Relaxed structures from a DFT study of interstitial H at the As core of the 30° Shockley partial in GaAs (F-43m)

They can include metastable forms and reference structures, such as a clean host or a free molecule. Learned potentials proposed many of the starting structures, and made any amorphous part.

The defect in the dipole's cell (As288Ga288H, charge -2, net moment 1 μB), relaxed in r2SCAN:
577
Lattice="21.4436 -19.6645 0.9696 20.3312 19.6645 -0.8532 0 0 16.0337" pbc="T T T"
As 12.493 9.404 -0.366
Ga 28.728 10.242 -0.278
As 17.19 6.126 -0.19
As 24.152 6.126 -0.152
Ga 19.509 6.939 -0.154
Ga 26.458 6.945 -0.203
As 19.489 9.394 -0.164
As 26.431 9.395 -0.203
Ga 14.826 10.212 -0.237
Ga 21.807 10.212 -0.155
As 14.854 12.674 -0.206
Ga 24.216 3.674 -0.1
As 21.815 12.667 -0.117
Ga 17.186 13.486 -0.13
Ga 24.129 13.492 -0.142
As 24.165 15.945 -0.064
As 17.249 15.941 -0.042
Ga 19.581 16.775 -0.012
Ga 15.138 0.385 0.052
Ga 26.858 -2.857 0.233
Ga 12.946 -2.891 0.28
As 31.642 -3.584 0.393
Ga 10.722 -6.223 0.495
Ga 31.623 -6.066 0.492
As 10.693 -3.81 0.472
As 8.397 -6.992 0.609
Ga 6.143 -2.876 0.731
Ga 33.999 -2.807 0.862
As 6.242 -0.408 0.862
Ga 3.979 0.421 0.976
As 41.202 -0.426 1.111
Ga 38.921 0.411 1.168
As 4.227 2.879 1.21
As 34.16 -0.365 1.283
Ga 6.589 3.682 1.268
As 6.638 6.145 1.368
Ga 34.489 3.747 1.51
As 34.528 6.187 1.541
Ga 8.985 6.925 1.541
Ga 11.327 10.252 1.611
As 11.396 2.796 1.651
As 32.188 2.996 1.677
As 13.68 6.115 1.712
Ga 29.908 7.002 1.676
As 29.893 9.438 1.7
Ga 13.72 3.648 1.779
As 27.621 6.137 1.793
Ga 16.006 6.935 1.798
As 15.997 9.396 1.781
As 22.961 9.389 1.846
Ga 18.323 10.21 1.838
Ga 25.271 10.205 1.811
As 25.264 12.652 1.848
As 18.431 2.854 1.898
As 25.38 2.857 1.908
Ga 20.739 3.67 1.913
Ga 27.677 3.682 1.85
As 20.678 6.123 1.858
Ga 22.99 6.938 1.853
As 18.341 12.668 1.876
Ga 20.663 13.489 1.897
As 23.219 -0.419 2.044
As 30.041 -0.407 1.953
Ga 11.694 0.366 2.014
Ga 18.582 0.403 2.045
Ga 25.517 0.404 2.006
As 20.713 15.944 1.982
Ga 23.034 16.779 1.964
As 16.299 -0.422 2.077
As 18.726 -16.789 2.213
Ga 21.041 -15.96 2.181
As 21.043 -3.686 2.185
Ga 16.401 -2.873 2.203
Ga 23.353 -2.871 2.188
As 21.107 -13.503 2.255
Ga 16.5 -12.669 2.315
Ga 23.429 -12.685 2.265
As 16.504 -10.221 2.336
As 23.45 -10.227 2.29
Ga 18.813 -9.406 2.291
Ga 25.776 -9.414 2.334
As 18.791 -6.954 2.272
As 25.767 -6.956 2.305
Ga 14.159 -6.155 2.342
Ga 21.101 -6.139 2.255
As 14.112 -3.707 2.279
As 28.05 -3.678 2.281
Ga 30.371 -2.82 2.319
Ga 28.093 -6.134 2.375
Ga 32.167 0.656 2.378
As 30.449 -10.259 2.476
Ga 11.882 -9.442 2.46
As 11.871 -7.009 2.485
As 32.792 -6.934 2.532
Ga 9.559 -3.047 2.506
Ga 7.237 -6.199 2.633
As 7.241 -3.764 2.699
As 9.58 -0.619 2.734
Ga 35.134 -6.151 2.756
As 35.189 -3.692 2.845
Ga 37.546 -2.892 2.942
Ga 7.385 0.418 2.882
As 2.834 -0.42 2.97
Ga 0.552 0.416 3.031
As 37.782 -0.438 3.155
Ga 35.502 0.364 3.251
As 7.764 2.842 3.282
As 35.615 2.853 3.464
Ga 10.158 3.574 3.593
As 10.156 6.067 3.579
Ga 33.38 6.994 3.564
As 12.492 9.402 3.643
Ga 31.082 3.851 3.692
As 31.05 6.264 3.684
Ga 12.485 6.922 3.689
Ga 28.738 10.228 3.728
As 14.931 2.842 3.826
As 28.84 2.863 3.842
As 17.189 6.124 3.818
Ga 26.463 6.95 3.804
As 19.489 9.393 3.844
As 26.433 9.399 3.804
Ga 14.823 10.217 3.773
As 14.846 12.681 3.805
As 21.914 2.853 3.928
Ga 17.245 3.668 3.881
Ga 24.215 3.671 3.907
As 24.157 6.125 3.855
Ga 19.508 6.938 3.855
Ga 21.806 10.211 3.854
As 21.816 12.666 3.891
Ga 17.18 13.487 3.884
Ga 24.131 13.489 3.869
As 24.171 15.943 3.943
Ga 22.055 0.401 4.037
Ga 28.911 0.383 3.978
As 17.236 15.944 3.978
Ga 19.567 16.776 4.001
As 12.845 -0.44 4.095
As 19.763 -0.418 4.054
As 26.627 -0.421 4.054
Ga 15.122 0.392 4.064
As 22.184 -16.785 4.177
Ga 17.577 -15.965 4.236
Ga 24.518 -15.959 4.19
As 17.574 -3.691 4.209
As 24.53 -3.691 4.216
Ga 19.873 -2.869 4.178
Ga 26.847 -2.865 4.25
H 9.828 -0.594 4.244
As 17.64 -13.507 4.302
As 24.586 -13.5 4.27
Ga 19.952 -12.685 4.267
Ga 26.922 -12.691 4.334
As 19.967 -10.229 4.293
Ga 22.283 -9.412 4.291
As 15.328 -6.963 4.337
As 22.267 -6.957 4.269
Ga 17.629 -6.141 4.277
Ga 24.586 -6.144 4.293
Ga 12.953 -2.891 4.284
As 13.049 -10.238 4.442
As 26.951 -10.225 4.351
Ga 15.349 -9.409 4.351
As 29.297 -6.934 4.405
As 31.657 -3.583 4.398
Ga 29.286 -9.41 4.455
Ga 10.713 -6.209 4.509
Ga 31.628 -6.067 4.498
As 10.689 -3.778 4.521
As 8.396 -6.998 4.618
Ga 6.156 -2.894 4.746
Ga 34.037 -2.846 4.856
As 6.285 -0.428 4.899
Ga 32.251 0.651 4.861
Ga 4.01 0.417 4.982
As 41.158 -0.423 5.135
Ga 38.87 0.412 5.207
As 4.233 2.875 5.218
As 34.371 -0.432 5.279
Ga 6.593 3.674 5.287
As 6.641 6.139 5.376
Ga 34.509 3.752 5.487
As 34.536 6.19 5.546
As 32.225 2.976 5.641
Ga 8.987 6.92 5.551
Ga 11.326 10.252 5.619
As 11.394 2.784 5.672
As 13.679 6.112 5.722
Ga 29.903 7.009 5.716
As 29.893 9.442 5.724
Ga 13.718 3.644 5.792
Ga 27.668 3.686 5.829
As 27.617 6.14 5.802
Ga 16.005 6.934 5.806
As 15.997 9.394 5.787
Ga 18.323 10.207 5.845
Ga 25.273 10.206 5.82
As 30.239 -0.35 5.948
As 18.435 2.855 5.907
As 25.373 2.857 5.917
Ga 20.743 3.67 5.922
As 20.68 6.123 5.866
Ga 22.992 6.938 5.859
As 22.962 9.39 5.854
As 18.343 12.663 5.882
As 25.267 12.654 5.858
Ga 20.663 13.487 5.904
Ga 18.598 0.404 6.042
Ga 25.481 0.403 6.043
As 20.715 15.941 5.985
Ga 23.035 16.779 5.969
As 16.317 -0.423 6.068
As 23.195 -0.422 6.068
Ga 11.634 0.349 6.092
As 18.715 -16.789 6.226
Ga 21.034 -15.96 6.193
As 21.04 -3.688 6.198
Ga 16.408 -2.875 6.206
Ga 23.348 -2.873 6.2
As 21.103 -13.502 6.264
Ga 16.505 -12.666 6.32
Ga 23.426 -12.682 6.275
As 16.505 -10.219 6.347
As 23.452 -10.223 6.298
Ga 18.813 -9.405 6.302
Ga 25.779 -9.409 6.343
As 18.789 -6.954 6.284
As 25.775 -6.948 6.313
Ga 14.165 -6.158 6.347
Ga 21.099 -6.14 6.266
As 14.121 -3.709 6.283
As 28.073 -3.658 6.286
Ga 30.399 -2.783 6.317
Ga 28.103 -6.121 6.381
As 30.449 -10.263 6.484
Ga 11.887 -9.455 6.462
As 11.881 -7.028 6.475
As 32.788 -6.934 6.543
Ga 7.24 -6.192 6.645
Ga 9.55 -2.979 6.568
As 7.245 -3.757 6.724
Ga 35.128 -6.15 6.776
As 35.173 -3.69 6.88
Ga 7.417 0.391 6.947
Ga 37.525 -2.88 6.961
As 9.604 -0.607 7.044
As 2.836 -0.42 6.96
Ga 0.562 0.418 7.02
As 37.7 -0.419 7.204
Ga 35.408 0.444 7.336
As 7.764 2.832 7.297
As 35.597 2.901 7.485
Ga 10.155 3.573 7.608
As 10.156 6.066 7.59
Ga 33.377 6.984 7.575
Ga 31.083 3.73 7.678
As 31.07 6.18 7.683
Ga 12.484 6.924 7.697
As 12.492 9.403 7.65
Ga 28.728 10.239 7.738
As 14.938 2.842 7.835
As 28.811 2.886 7.841
As 17.192 6.128 7.826
Ga 26.458 6.944 7.815
As 26.431 9.394 7.814
Ga 14.826 10.212 7.78
As 14.853 12.673 7.811
Ga 28.996 0.442 7.913
As 21.913 2.852 7.94
Ga 17.247 3.672 7.888
Ga 24.216 3.673 7.917
As 24.152 6.125 7.865
Ga 19.511 6.94 7.863
As 19.489 9.395 7.853
Ga 21.807 10.212 7.863
As 21.813 12.666 7.9
Ga 17.185 13.485 7.887
Ga 24.127 13.491 7.876
As 26.697 -0.409 8.031
As 17.246 15.94 7.975
As 24.161 15.943 7.952
Ga 19.577 16.775 8.006
As 12.908 -0.445 8.092
As 19.74 -0.418 8.075
Ga 15.165 0.392 8.06
Ga 22.033 0.4 8.057
As 22.187 -16.784 8.182
Ga 24.521 -15.958 8.197
As 17.566 -3.689 8.222
As 24.539 -3.684 8.223
Ga 19.866 -2.87 8.19
Ga 17.577 -15.959 8.251
As 17.639 -13.502 8.313
As 24.587 -13.5 8.276
Ga 19.951 -12.683 8.278
Ga 26.924 -12.696 8.343
As 19.969 -10.227 8.302
Ga 22.286 -9.409 8.3
As 15.32 -6.964 8.35
As 22.272 -6.954 8.277
Ga 17.623 -6.141 8.288
Ga 24.591 -6.139 8.3
Ga 12.959 -2.899 8.288
Ga 26.858 -2.857 8.251
As 26.951 -10.229 8.359
Ga 15.342 -9.412 8.362
As 29.294 -6.935 8.414
As 31.642 -3.584 8.41
As 13.039 -10.239 8.459
Ga 29.284 -9.411 8.461
Ga 10.733 -6.257 8.502
Ga 31.622 -6.067 8.508
As 10.723 -3.852 8.502
As 8.399 -6.995 8.626
Ga 6.135 -2.871 8.757
Ga 33.999 -2.807 8.879
As 6.216 -0.408 8.931
Ga 3.959 0.421 8.995
As 41.195 -0.426 9.13
Ga 38.917 0.411 9.186
As 4.226 2.877 9.228
As 34.161 -0.365 9.3
Ga 6.595 3.665 9.299
As 6.64 6.134 9.387
Ga 34.489 3.746 9.529
As 34.528 6.186 9.563
Ga 8.985 6.925 9.558
Ga 11.327 10.252 9.627
As 11.412 2.792 9.682
As 32.188 2.996 9.695
As 13.684 6.121 9.728
Ga 29.908 7.003 9.693
As 29.893 9.44 9.718
Ga 13.724 3.656 9.797
As 27.622 6.138 9.81
Ga 16.009 6.939 9.815
As 15.999 9.398 9.798
Ga 25.273 10.209 9.827
As 18.431 2.855 9.916
As 25.38 2.858 9.926
Ga 20.739 3.67 9.93
Ga 27.677 3.683 9.868
As 20.679 6.123 9.875
Ga 22.99 6.939 9.87
As 22.963 9.391 9.863
Ga 18.324 10.212 9.855
As 18.341 12.668 9.893
As 25.268 12.656 9.863
Ga 20.663 13.489 9.915
As 9.507 -0.615 9.951
As 30.042 -0.407 9.97
Ga 25.517 0.405 10.025
As 20.712 15.944 9.998
Ga 23.032 16.78 9.981
As 16.288 -0.419 10.102
As 23.219 -0.419 10.064
Ga 11.699 0.356 10.059
Ga 18.576 0.404 10.068
As 18.724 -16.789 10.231
Ga 21.039 -15.959 10.2
As 21.043 -3.686 10.205
Ga 16.401 -2.871 10.222
Ga 23.353 -2.87 10.206
As 21.106 -13.503 10.272
Ga 16.5 -12.669 10.333
Ga 23.428 -12.684 10.283
As 23.45 -10.227 10.307
Ga 18.812 -9.406 10.31
As 18.791 -6.954 10.292
As 25.767 -6.956 10.321
Ga 21.101 -6.139 10.273
As 14.113 -3.704 10.3
As 28.051 -3.678 10.298
Ga 30.371 -2.82 10.336
As 16.504 -10.22 10.356
Ga 25.776 -9.413 10.35
Ga 14.157 -6.152 10.361
Ga 28.093 -6.134 10.391
Ga 32.168 0.656 10.395
As 30.448 -10.259 10.491
Ga 11.881 -9.437 10.484
As 11.868 -7.003 10.511
As 32.792 -6.934 10.549
Ga 9.559 -2.964 10.484
Ga 7.241 -6.186 10.648
As 7.256 -3.753 10.713
Ga 35.134 -6.151 10.773
As 35.188 -3.693 10.862
Ga 7.524 0.382 10.93
Ga 37.546 -2.892 10.96
As 2.824 -0.42 10.99
Ga 0.546 0.417 11.051
As 37.783 -0.439 11.175
Ga 35.503 0.363 11.27
As 7.786 2.831 11.307
As 35.615 2.852 11.483
Ga 10.163 3.59 11.61
As 10.16 6.078 11.595
Ga 33.378 7 11.585
Ga 31.083 3.852 11.709
As 31.05 6.266 11.701
Ga 12.488 6.928 11.706
As 12.494 9.406 11.66
Ga 28.738 10.235 11.744
As 14.928 2.848 11.844
As 17.189 6.125 11.836
Ga 26.463 6.954 11.821
As 26.434 9.403 11.821
Ga 14.825 10.219 11.79
As 14.848 12.683 11.822
As 21.913 2.854 11.946
As 28.84 2.864 11.859
Ga 17.244 3.668 11.899
Ga 24.214 3.672 11.924
As 24.158 6.126 11.872
Ga 19.508 6.938 11.872
As 19.49 9.393 11.861
Ga 21.807 10.212 11.871
As 21.818 12.667 11.908
Ga 17.181 13.489 11.901
Ga 24.133 13.492 11.884
Ga 28.913 0.383 11.995
As 17.237 15.944 11.996
As 24.173 15.945 11.957
Ga 19.569 16.776 12.019
As 12.797 -0.44 12.121
As 19.757 -0.417 12.075
As 26.629 -0.42 12.071
Ga 15.084 0.399 12.08
Ga 22.051 0.402 12.056
As 22.183 -16.784 12.194
Ga 24.519 -15.958 12.206
As 17.57 -3.689 12.23
As 24.531 -3.691 12.233
Ga 19.87 -2.869 12.197
Ga 17.577 -15.966 12.253
As 17.641 -13.507 12.319
As 24.586 -13.5 12.287
Ga 19.952 -12.685 12.285
Ga 26.923 -12.691 12.349
As 19.968 -10.229 12.31
Ga 22.284 -9.412 12.308
As 22.268 -6.957 12.286
Ga 17.626 -6.139 12.295
Ga 24.587 -6.144 12.31
Ga 12.936 -2.888 12.295
Ga 26.848 -2.865 12.267
As 26.951 -10.225 12.366
Ga 15.347 -9.405 12.37
As 15.324 -6.959 12.357
As 29.297 -6.934 12.421
As 31.657 -3.583 12.415
As 13.046 -10.23 12.466
Ga 29.286 -9.409 12.47
Ga 10.693 -6.155 12.514
Ga 31.628 -6.067 12.514
As 10.656 -3.711 12.52
As 8.394 -6.99 12.633
Ga 6.159 -2.893 12.756
Ga 34.037 -2.846 12.873
As 6.309 -0.434 12.899
Ga 32.251 0.651 12.879
Ga 4.034 0.417 12.981
As 41.16 -0.423 13.157
Ga 38.872 0.411 13.227
As 4.24 2.876 13.229
As 34.371 -0.433 13.297
Ga 6.6 3.677 13.298
As 6.643 6.142 13.389
Ga 34.509 3.752 13.504
As 34.536 6.19 13.563
Ga 8.988 6.927 13.566
Ga 11.327 10.254 13.636
As 11.389 2.794 13.682
As 32.226 2.976 13.657
As 13.678 6.114 13.739
Ga 29.904 7.013 13.732
As 29.891 9.448 13.74
Ga 13.712 3.645 13.81
Ga 27.669 3.688 13.846
As 27.617 6.143 13.819
Ga 16.005 6.935 13.823
As 15.998 9.395 13.804
Ga 25.274 10.211 13.837
As 18.432 2.855 13.924
As 25.374 2.858 13.934
Ga 20.741 3.67 13.939
As 20.68 6.124 13.883
Ga 22.992 6.939 13.876
As 22.964 9.392 13.87
Ga 18.324 10.208 13.862
As 18.344 12.665 13.899
As 25.271 12.66 13.874
Ga 20.666 13.488 13.92
As 30.24 -0.35 13.965
As 20.72 15.943 14.001
Ga 23.041 16.781 13.983
As 16.29 -0.42 14.084
As 23.196 -0.422 14.084
Ga 11.53 0.348 14.071
Ga 18.578 0.403 14.058
Ga 25.482 0.404 14.059
As 18.716 -16.789 14.243
Ga 21.035 -15.96 14.21
As 21.04 -3.688 14.215
Ga 16.395 -2.872 14.223
Ga 23.348 -2.873 14.216
As 21.104 -13.503 14.281
Ga 16.505 -12.666 14.337
Ga 23.427 -12.682 14.291
As 23.452 -10.224 14.315
Ga 18.813 -9.405 14.319
As 18.79 -6.954 14.301
As 25.776 -6.948 14.329
Ga 21.099 -6.14 14.283
As 14.104 -3.702 14.301
As 28.074 -3.658 14.303
Ga 30.399 -2.783 14.334
As 16.506 -10.218 14.363
Ga 25.779 -9.408 14.358
Ga 14.156 -6.149 14.363
Ga 28.104 -6.121 14.397
As 30.449 -10.258 14.501
Ga 11.877 -9.427 14.477
As 11.861 -6.99 14.488
As 32.789 -6.933 14.56
Ga 9.533 -2.875 14.569
Ga 7.246 -6.18 14.661
As 7.256 -3.745 14.734
Ga 35.129 -6.149 14.793
As 35.174 -3.689 14.897
Ga 7.482 0.388 14.915
Ga 37.526 -2.879 14.978
As 2.858 -0.418 14.971
Ga 0.578 0.416 15.036
As 9.633 -0.565 15.212
As 37.701 -0.419 15.222
As 7.757 2.837 15.31
Ga 35.408 0.443 15.354
As 35.598 2.901 15.501
Ga 10.14 3.582 15.609
As 10.155 6.073 15.605
Ga 33.375 6.989 15.587
Ga 31.083 3.731 15.695
As 31.07 6.182 15.699
Ga 12.484 6.926 15.714
Ga 28.996 0.442 15.929
As 14.933 2.838 15.851
As 28.811 2.886 15.857
Ga 17.242 3.67 15.906
As 26.698 -0.409 16.047
As 21.913 2.852 15.956
As 12.87 -0.445 16.076
As 19.738 -0.418 16.084
Ga 22.031 0.399 16.07
As 22.19 -16.785 16.198
Ga 24.524 -15.96 16.208
As 17.563 -3.689 16.235
As 24.54 -3.684 16.239
Ga 19.863 -2.87 16.204
Ga 17.578 -15.959 16.267
As 17.64 -13.502 16.329
As 24.589 -13.501 16.292
Ga 19.952 -12.684 16.294
As 19.97 -10.227 16.318
Ga 22.287 -9.41 16.316
As 22.272 -6.954 16.293
Ga 17.62 -6.14 16.302
Ga 24.592 -6.139 16.316
Ga 26.924 -12.691 16.354
As 26.951 -10.226 16.375
Ga 15.341 -9.411 16.376
As 15.317 -6.963 16.362
As 29.294 -6.934 16.431
As 13.036 -10.233 16.466
Ga 29.285 -9.41 16.479
